Relaxed surfaces of Co12Ni17 (I-43m)

Miller indices refer to the conventional cell with roughly a = 8.6 Å. A slab's termination, or an adsorbate's site, needn't be the most stable one. Unless it was free, the lattice is the bulk crystal's, which may come from another functional.

A (100) slab (36 Co and 51 Ni atoms, net moment 104.9 μB), relaxed in r2SCAN:
87
Lattice="8.5551 0 0 0 8.5551 0 0 0 26.3213" pbc="T T F"
Co 7.702 0.854 7.033
Co 0.854 7.702 7.033
Ni 5.834 2.721 7.63
Ni 2.721 5.834 7.63
Ni 5.461 0.359 7.797
Ni 8.196 3.094 7.797
Ni 0.359 5.461 7.797
Ni 3.094 8.196 7.797
Co 3.549 1.922 8.057
Co 1.922 3.549 8.057
Co 6.633 5.006 8.057
Co 5.006 6.633 8.057
Ni 1.224 1.224 8.365
Ni 7.331 7.331 8.365
Ni 4.278 4.278 8.912
Ni 7.346 1.209 9.239
Ni 1.209 7.346 9.239
Co 5.046 1.873 9.714
Co 6.682 3.509 9.714
Co 1.873 5.046 9.714
Co 3.509 6.682 9.714
Ni 3.071 0.375 10.089
Ni 0.375 3.071 10.089
Ni 8.18 5.485 10.089
Ni 5.485 8.18 10.089
Ni 2.788 2.788 10.372
Ni 5.767 5.767 10.372
Co 0.791 0.791 10.687
Co 7.764 7.764 10.687
Co 5.06 3.495 11.32
Co 3.495 5.06 11.32
Ni 7.059 1.496 11.637
Ni 1.496 7.059 11.637
Ni 4.627 1.201 11.97
Ni 7.354 3.928 11.97
Ni 1.201 4.627 11.97
Ni 3.928 7.354 11.97
Co 2.39 0.776 12.362
Co 0.776 2.39 12.362
Co 7.779 6.166 12.362
Co 6.166 7.779 12.362
Ni 3.05 3.05 12.806
Ni 5.506 5.506 12.806
Ni 0 0 13.161
Ni 5.506 3.05 13.516
Ni 3.05 5.506 13.516
Co 6.166 0.776 13.96
Co 7.779 2.39 13.96
Co 0.776 6.166 13.96
Co 2.39 7.779 13.96
Ni 3.928 1.201 14.351
Ni 1.201 3.928 14.351
Ni 7.354 4.627 14.351
Ni 4.627 7.354 14.351
Ni 1.496 1.496 14.684
Ni 7.059 7.059 14.684
Co 3.495 3.495 15.001
Co 5.06 5.06 15.001
Co 7.764 0.791 15.634
Co 0.791 7.764 15.634
Ni 5.767 2.788 15.949
Ni 2.788 5.767 15.949
Ni 5.485 0.375 16.233
Ni 8.18 3.071 16.233
Ni 0.375 5.485 16.233
Ni 3.071 8.18 16.233
Co 3.509 1.873 16.607
Co 1.873 3.509 16.607
Co 6.682 5.046 16.607
Co 5.046 6.682 16.607
Ni 1.209 1.209 17.082
Ni 7.346 7.346 17.082
Ni 4.278 4.278 17.409
Ni 7.331 1.224 17.956
Ni 1.224 7.331 17.956
Co 5.006 1.922 18.264
Co 6.633 3.549 18.264
Co 1.922 5.006 18.264
Co 3.549 6.633 18.264
Ni 3.094 0.359 18.524
Ni 0.359 3.094 18.524
Ni 8.196 5.461 18.524
Ni 5.461 8.196 18.524
Ni 2.721 2.721 18.691
Ni 5.834 5.834 18.691
Co 0.854 0.854 19.289
Co 7.702 7.702 19.289

A (110) slab (24 Co and 34 Ni atoms, net moment 69.2 μB), relaxed in r2SCAN:
58
Lattice="7.4089 0 0 -2.4696 6.9852 0 0 0 24.8832" pbc="T T F"
Ni 5.178 0.071 7.165
Co 3.859 3.457 7.179
Co 1.973 4.791 7.179
Ni -1.66 4.906 7.165
Ni 1.62 2.291 7.455
Ni 6.147 2.336 7.493
Ni 0.154 6.574 7.493
Ni 0.223 0.316 7.723
Co 3.861 1.53 8.232
Co 0.156 4.15 8.232
Co 3.853 5.449 8.327
Ni 5.826 0.697 9.44
Co 1.995 0.884 9.416
Co 0.169 2.175 9.416
Ni 2.473 3.497 9.427
Ni 5.102 3.463 9.392
Ni -1.284 5.725 9.44
Ni 1.565 5.965 9.392
Co 3.872 1.554 10.54
Co 0.175 4.168 10.54
Co 3.857 5.454 10.549
Ni 0.201 0.284 11.166
Ni 6.154 2.393 11.344
Ni 0.205 6.6 11.344
Ni 1.607 2.273 11.543
Co 3.87 3.469 11.657
Co 1.981 4.805 11.657
Ni 5.143 0.129 11.831
Ni -1.592 4.891 11.831
Ni 3.347 1.399 13.052
Ni 0.203 3.622 13.052
Co 6.92 1.312 13.226
Co -1.069 6.962 13.226
Ni 4.077 5.766 13.34
Ni 5.144 3.107 13.539
Ni 1.215 5.886 13.539
Ni 2.67 3.776 13.718
Co 5.114 0.676 14.343
Co 1.387 1.962 14.334
Co -1.067 5.047 14.343
Ni 3.655 2.232 15.443
Ni 0.886 4.19 15.443
Ni 0.003 0.005 15.456
Ni 6.504 2.472 15.491
Co 4.464 4.377 15.468
Co 2.638 5.668 15.468
Ni 0.163 6.956 15.491
Co 1.383 1.957 16.556
Co 5.095 0.658 16.651
Co -1.078 5.023 16.651
Ni 2.693 3.808 17.16
Ni 5.093 3.081 17.39
Ni 1.207 5.829 17.39
Ni 4.09 5.784 17.428
Co 6.912 1.298 17.704
Ni 3.28 1.413 17.718
Ni 0.239 3.563 17.718
Co -1.08 6.95 17.704

A (211) slab (36 Co and 51 Ni atoms, net moment 104.6 μB), relaxed in r2SCAN with the first 29 atoms held:
87
Lattice="7.4089 0 0 0 12.0988 0 0 0 23.8553" pbc="T T F"
Ni 0.198 4.126 10.503
Ni 0.198 7.972 10.503
Ni 0.132 0 10.9
Ni 4.939 0 10.9
Co 6.328 2.255 10.879
Co 6.328 9.844 10.879
Ni 2.667 3.642 11.017
Ni 2.667 8.456 11.017
Ni 5.137 4.33 11.179
Ni 5.137 7.769 11.179
Co 2.645 1.146 11.561
Ni 3.338 6.049 11.613
Co 2.645 10.953 11.561
Co 6.927 6.049 11.788
Co 4.457 2.255 12.201
Co 4.457 9.844 12.201
Ni 0.868 2.407 12.289
Ni 0.868 9.692 12.289
Co 1.388 4.904 12.45
Co 1.388 7.195 12.45
Co 6.328 1.109 12.863
Co 6.328 10.989 12.863
Ni 1.206 0 13.12
Co 5.115 6.049 13.069
Ni 6.542 3.925 13.166
Ni 6.542 8.174 13.166
Ni 3.676 4.126 13.282
Ni 3.676 7.972 13.282
Ni 4.072 0 13.353
Ni 5.106 2.01 7.226
Ni 5.106 10.089 7.226
Co 3.84 3.933 7.328
Co 3.84 8.166 7.328
Ni 0.275 2.446 7.632
Ni 5.064 6.049 7.578
Ni 0.275 9.652 7.632
Ni 2.648 1.678 7.746
Ni 2.49 6.049 7.672
Ni 2.648 10.421 7.746
Co 0.204 4.923 8.047
Co 0.204 7.176 8.047
Ni 0.831 0 8.15
Co 4.424 0 8.194
Co 2.013 3.772 8.678
Co 2.013 8.327 8.678
Ni 5.821 3.676 8.76
Ni 5.821 8.423 8.76
Co 6.334 1.148 8.96
Co 6.334 10.951 8.96
Co 3.868 4.928 9.375
Co 3.868 7.17 9.375
Co 2.64 0 9.55
Ni 6.197 6.049 9.629
Ni 4.064 2.133 9.675
Ni 4.064 9.966 9.675
Ni 1.19 1.918 9.807
Ni 1.19 10.181 9.807
Ni 1.569 6.049 9.917
Ni 2.678 1.918 13.998
Ni 2.678 10.181 13.998
Co 1.392 3.794 14.388
Ni 0.026 6.049 14.365
Ni 2.625 6.049 14.403
Co 1.392 8.304 14.388
Ni 5.127 2.415 14.523
Ni 5.127 9.684 14.523
Ni 0.178 1.69 14.633
Ni 0.178 10.409 14.633
Ni 5.75 0 15.106
Co 5.145 4.89 15.068
Co 5.145 7.209 15.068
Co 2.057 0 15.316
Ni 3.365 3.635 15.75
Co 6.954 3.767 15.761
Co 6.954 8.331 15.761
Ni 3.365 8.463 15.75
Co 3.836 1.225 16.062
Co 3.836 10.874 16.062
Ni 1.519 2.239 16.418
Co 1.46 4.912 16.398
Co 1.46 7.187 16.398
Ni 1.519 9.86 16.418
Co 0.219 0 16.502
Ni 3.693 6.049 16.541
Ni 6.187 1.81 16.632
Ni 6.623 6.049 16.606
Ni 6.187 10.289 16.632

A (310) slab (48 Co and 68 Ni atoms, net moment 139.1 μB), relaxed in r2SCAN with the first 45 atoms held:
116
Lattice="8.5551 0 0 -4.2776 13.5268 0 0 0 25.3088" pbc="T T F"
Co 2.404 5.907 10.531
Co 0.784 11.494 10.74
Ni -3.935 12.758 10.707
Ni 3.062 8.207 10.832
Co 0.784 7.444 11.044
Ni 3.062 10.73 10.952
Ni 4.62 6.18 11.077
Ni 5.78 1.9 11.294
Co 2.404 13.031 11.252
Ni -1.502 6.361 11.439
Ni -0.342 1.538 11.476
Co -0.784 3.906 11.572
Ni -3.062 10.514 11.601
Co 1.873 0.992 11.748
Ni -1.216 8.76 11.937
Co 0.784 5.395 12.068
Ni 4.278 0 12.244
Ni 1.216 9.409 12.153
Co -0.784 10.998 12.228
Co 3.493 2.529 12.261
Ni 5.493 4.118 12.336
Co 5.062 8.132 12.421
Ni 3.062 4.767 12.552
Co -2.404 12.535 12.741
Ni 1.216 3.013 12.888
Co 3.493 9.621 12.917
Ni 2.775 7.166 13.05
Ni 3.935 11.989 13.013
Co 6.682 0.496 13.237
Ni 1.502 11.627 13.195
Co 5.062 6.083 13.445
Ni 0.342 7.347 13.412
Ni 7.339 2.796 13.537
Co 5.062 2.033 13.749
Ni -1.216 5.32 13.657
Ni 0.342 0.769 13.782
Co -1.873 7.62 13.958
Ni -2.775 10.016 14
Ni 2.775 0.95 14.145
Ni -0.342 9.654 14.181
Ni 1.216 5.103 14.306
Co -0.784 12.022 14.277
Co 1.873 9.108 14.454
Ni 3.062 3.349 14.642
Co 0.784 13.511 14.774
Co 0.707 5.461 7.127
Co -0.836 7.048 7.487
Ni 7.123 4.5 7.832
Ni -0.279 9.333 7.781
Co -1.931 11.225 7.862
Ni -2.65 8.801 7.986
Co 0.818 3.411 8.091
Ni 3.063 0.121 8.204
Ni 4.709 4.631 8.162
Ni 3.058 2.699 8.348
Co -3.556 12.799 8.37
Co 2.466 4.992 8.499
Ni 0.246 11.594 8.49
Ni 1.45 7.327 8.624
Co 3.358 9.201 8.658
Ni 3.904 6.913 8.791
Ni 5.498 2.402 8.887
Ni 2.69 11.791 8.926
Co 6.125 6.415 9.002
Ni 7.399 0.636 9.284
Co 4.933 10.706 9.321
Ni 1.23 1.299 9.397
Co -0.779 2.855 9.517
Co 5.157 0.035 9.552
Ni -0.003 5.428 9.585
Co -0.783 7.94 9.573
Ni 1.255 9.554 9.615
Ni -1.262 10.176 9.89
Co 6.161 4.41 10.051
Co 3.536 1.48 10.194
Ni 5.46 8.405 10.212
Ni 3.947 3.861 10.328
Ni -1.503 12.599 10.313
Ni 1.518 3.502 10.502
Ni 5.496 3.989 14.847
Ni 4.28 8.101 14.926
Co 3.5 5.596 14.959
Co 3.486 10.626 14.967
Ni -3.044 12.231 15.046
Co 0.811 2.744 15.123
Ni 3.056 12.865 15.259
Co 1.878 7.124 15.432
Co -0.78 4.234 15.628
Ni 6.995 1.734 15.674
Ni -0.355 6.585 15.697
Ni 1.165 11.1 15.672
Ni 5.765 6.214 15.867
Co -1.903 8.644 15.931
Co 0.903 0.726 16.141
Ni 4.573 1.91 16.166
Ni -1.271 10.888 16.233
Ni -1.158 13.374 16.337
Ni 0.341 8.915 16.442
Co 5.013 10.159 16.528
Ni 1.532 4.653 16.675
Ni 2.792 8.994 16.747
Co 2.378 2.374 16.809
Ni 3.966 4.221 16.819
Ni 1.257 13.184 16.974
Co 3.374 6.48 17.114
Co 6.172 3.725 17.155
Ni 3.071 11.442 17.203
Ni -0.081 2.712 17.384
Co 4.972 8.014 17.411
Ni -3.109 12.25 17.405
Co 7.784 0.189 17.503
Ni 1.114 6.961 17.604
Co -0.589 5.176 17.718
Ni -1.263 7.405 17.766
Co 6.174 1.699 18.01
Ni 5.518 5.738 18.122

A (310) slab (48 Co and 68 Ni atoms, net moment 140.2 μB), relaxed in r2SCAN:
116
Lattice="8.5551 0 0 -4.2776 13.5268 0 0 0 24.7217" pbc="T T F"
Ni 7.112 0.051 7.211
Co 0.569 10.145 7.172
Co 6.408 2.249 7.355
Ni 4.448 8.806 7.356
Ni 5.805 4.615 7.642
Co -0.944 6.589 7.604
Ni -0.406 4.179 7.703
Ni -1.632 9.12 7.747
Ni -3.067 13.211 7.744
Co 1.902 3.709 7.907
Co 3.807 0.29 8.097
Co 0.719 8.105 8.093
Ni -1.179 11.555 8.081
Co 3.514 5.244 8.314
Co 5.125 10.823 8.315
Ni 1.245 12.058 8.263
Ni 4.275 2.78 8.468
Ni 5.427 6.838 8.463
Co 1.961 1.668 8.744
Ni 2.988 7.496 8.7
Ni 1.157 5.79 8.788
Co 3.564 12.334 8.931
Ni -0.309 1.231 8.959
Ni 2.782 9.949 9.008
Ni 5.854 0.791 9.297
Co 6.696 3.181 9.35
Co 5.033 8.825 9.546
Ni 0.36 10.063 9.515
Ni -1.213 5.508 9.635
Ni 0.404 3.446 9.826
Ni -1.226 8.008 9.756
Co 5.04 4.736 9.88
Co -1.888 10.345 10.015
Ni -2.735 12.706 10.062
Ni -0.299 12.39 10.225
Co 3.54 1.163 10.255
Ni 2.789 3.642 10.278
Ni 1.198 7.795 10.36
Co 1.939 11.819 10.5
Ni 3.074 6.051 10.671
Co 5.078 2.658 10.881
Ni 5.496 6.719 10.96
Co 3.473 8.29 11.012
Ni 4.291 10.83 10.998
Co 3.561 13.365 10.975
Ni 1.279 1.414 11.076
Co 0.818 5.408 11.125
Ni 7.411 2.057 11.33
Co 1.882 9.833 11.48
Ni 5.559 0.306 11.644
Co -0.756 6.876 11.687
Ni 7.075 4.436 11.818
Ni -0.344 9.275 11.77
Ni -2.768 8.941 11.981
Co -1.856 11.328 12.01
Co 0.82 3.368 12.215
Ni 4.648 4.646 12.233
Ni 3.105 0.107 12.274
Ni 3.105 2.599 12.448
Ni 0.37 11.586 12.488
Co -3.458 12.864 12.506
Co 2.422 4.904 12.712
Ni 1.51 7.291 12.74
Ni 2.797 11.796 12.904
Ni 3.934 6.957 12.952
Co 3.522 9.356 13.034
Ni 5.559 2.399 13.078
Co 6.159 6.399 13.242
Ni 7.411 0.649 13.391
Ni 1.279 1.291 13.645
Co 5.095 10.824 13.597
Co -0.716 2.867 13.747
Ni 0.013 5.402 13.723
Co -0.804 7.942 13.71
Co 5.078 0.048 13.84
Ni 1.219 9.513 13.761
Ni -1.204 10.181 14.051
Co 6.216 4.413 14.222
Ni 5.475 8.437 14.362
Ni -1.489 12.59 14.444
Co 3.54 1.542 14.467
Ni 3.979 3.843 14.497
Ni 1.543 3.526 14.66
Co 2.39 5.887 14.706
Co 0.763 11.496 14.841
Ni -3.873 12.786 14.895
Ni 3.051 8.224 14.966
Ni 3.065 10.724 15.087
Ni 4.638 6.169 15.207
Co 0.755 7.407 15.176
Ni 5.854 1.914 15.425
Co 2.418 13.051 15.371
Ni -1.496 6.283 15.714
Ni -0.309 1.475 15.763
Co -0.714 3.899 15.79
Ni -3.121 10.442 15.934
Co 1.961 1.038 15.978
Ni -1.29 8.736 16.022
Ni 1.149 9.394 16.259
Ni -0.002 13.452 16.254
Co 0.847 5.41 16.407
Co -0.763 10.989 16.408
Ni 5.523 4.174 16.458
Co 3.807 2.415 16.624
Ni 3.099 4.677 16.64
Co 4.996 8.128 16.629
Co -2.375 12.523 16.815
Ni 1.211 3.021 16.977
Ni 2.646 7.112 16.975
Ni 3.871 12.054 17.018
Co 3.334 9.643 17.117
Ni 1.528 11.618 17.079
Co 6.408 0.456 17.367
Ni 0.171 7.427 17.366
Ni 7.112 2.654 17.51
Co 4.847 6.087 17.549
